Relaxed structures: La3O4At

In La3O4At, one La atom in 12 (4-fold site) was replaced by Y, Ba or Lu. All runs used one cell of 32 atoms, in which the atoms and the lattice relaxed.

Y substituting for La (4-fold site) in La3O4At (P4/mmm), 1 in 12, relaxed in r2SCAN (VASP):
{"group": "I4mm", "cell": {"a": 8.29, "c": 19.779}, "sites": [["At", "8c", 0.2483, 0.2483, 0.499], ["La", "2a", 0, 0, 0.1249], ["La", "2a", 0, 0, 0.6252], ["La", "2a", 0, 0, 0.8753], ["La", "4b", 0, 0.5, 0.1251], ["La", "4b", 0, 0.5, 0.3753], ["La", "8c", 0.2496, 0.2496, 0.2505], ["O", "8d", 0, 0.2458, 0.3256], ["O", "8d", 0, 0.2496, 0.1761], ["O", "8d", 0, 0.2502, 0.676], ["O", "8d", 0, 0.2507, 0.8246], ["Y", "2a", 0, 0, 0.3664]]}

Y substituting for La (4-fold site) in La3O4At (P4/mmm), 1 in 12, relaxed in PBEsol (VASP):
{"group": "I4mm", "cell": {"a": 8.203, "c": 19.436}, "sites": [["At", "8c", 0.2479, 0.2479, 0.4988], ["La", "2a", 0, 0, 0.1232], ["La", "2a", 0, 0, 0.6237], ["La", "2a", 0, 0, 0.877], ["La", "4b", 0, 0.5, 0.1234], ["La", "4b", 0, 0.5, 0.377], ["La", "8c", 0.2497, 0.2497, 0.2505], ["O", "8d", 0, 0.2461, 0.3262], ["O", "8d", 0, 0.2495, 0.1756], ["O", "8d", 0, 0.2503, 0.6754], ["O", "8d", 0, 0.2505, 0.8252], ["Y", "2a", 0, 0, 0.3682]]}

Ba substituting for La (4-fold site) in La3O4At (P4/mmm), 1 in 12, spin-polarized, relaxed in r2SCAN (VASP):
{"group": "I4mm", "cell": {"a": 8.368, "c": 19.916}, "sites": [["At", "8c", 0.2469, 0.2469, 0.0026], ["Ba", "2a", 0, 0, 0.3838], ["La", "2a", 0, 0, 0.1267], ["La", "2a", 0, 0, 0.6256], ["La", "2a", 0, 0, 0.8756], ["La", "4b", 0, 0.5, 0.1266], ["La", "4b", 0, 0.5, 0.3723], ["La", "8c", 0.2476, 0.2476, 0.7506], ["O", "8d", 0, 0.2465, 0.8244], ["O", "8d", 0, 0.2491, 0.6758], ["O", "8d", 0, 0.2504, 0.1757], ["O", "8d", 0, 0.2633, 0.3185]]}

Ba substituting for La (4-fold site) in La3O4At (P4/mmm), 1 in 12, spin-polarized, relaxed in PBEsol (VASP):
{"group": "I4mm", "cell": {"a": 8.269, "c": 19.613}, "sites": [["At", "8c", 0.2464, 0.2464, 0.0028], ["Ba", "2a", 0, 0, 0.385], ["La", "2a", 0, 0, 0.1248], ["La", "2a", 0, 0, 0.6243], ["La", "2a", 0, 0, 0.8769], ["La", "4b", 0, 0.5, 0.1248], ["La", "4b", 0, 0.5, 0.3743], ["La", "8c", 0.2489, 0.2489, 0.7506], ["O", "8d", 0, 0.2465, 0.8247], ["O", "8d", 0, 0.2495, 0.6754], ["O", "8d", 0, 0.2504, 0.1749], ["O", "8d", 0, 0.2625, 0.3194]]}

Lu substituting for La (4-fold site) in La3O4At (P4/mmm), 1 in 12, relaxed in r2SCAN (VASP):
{"group": "I4mm", "cell": {"a": 8.277, "c": 19.759}, "sites": [["At", "8c", 0.2481, 0.2481, 0.4989], ["La", "2a", 0, 0, 0.1246], ["La", "2a", 0, 0, 0.6249], ["La", "2a", 0, 0, 0.8755], ["La", "4b", 0, 0.5, 0.1248], ["La", "4b", 0, 0.5, 0.3756], ["La", "8c", 0.2494, 0.2494, 0.2505], ["Lu", "2a", 0, 0, 0.3647], ["O", "8d", 0, 0.2439, 0.3261], ["O", "8d", 0, 0.2496, 0.1762], ["O", "8d", 0, 0.2503, 0.676], ["O", "8d", 0, 0.251, 0.8248]]}

Lu substituting for La (4-fold site) in La3O4At (P4/mmm), 1 in 12, relaxed in PBEsol (VASP):
{"group": "I4mm", "cell": {"a": 8.193, "c": 19.422}, "sites": [["At", "8c", 0.2476, 0.2476, 0.4987], ["La", "2a", 0, 0, 0.1229], ["La", "2a", 0, 0, 0.6235], ["La", "2a", 0, 0, 0.8772], ["La", "4b", 0, 0.5, 0.1232], ["La", "4b", 0, 0.5, 0.3772], ["La", "8c", 0.2495, 0.2495, 0.2506], ["Lu", "2a", 0, 0, 0.3663], ["O", "8d", 0, 0.2444, 0.3266], ["O", "8d", 0, 0.2494, 0.1757], ["O", "8d", 0, 0.2503, 0.6755], ["O", "8d", 0, 0.2507, 0.8253]]}
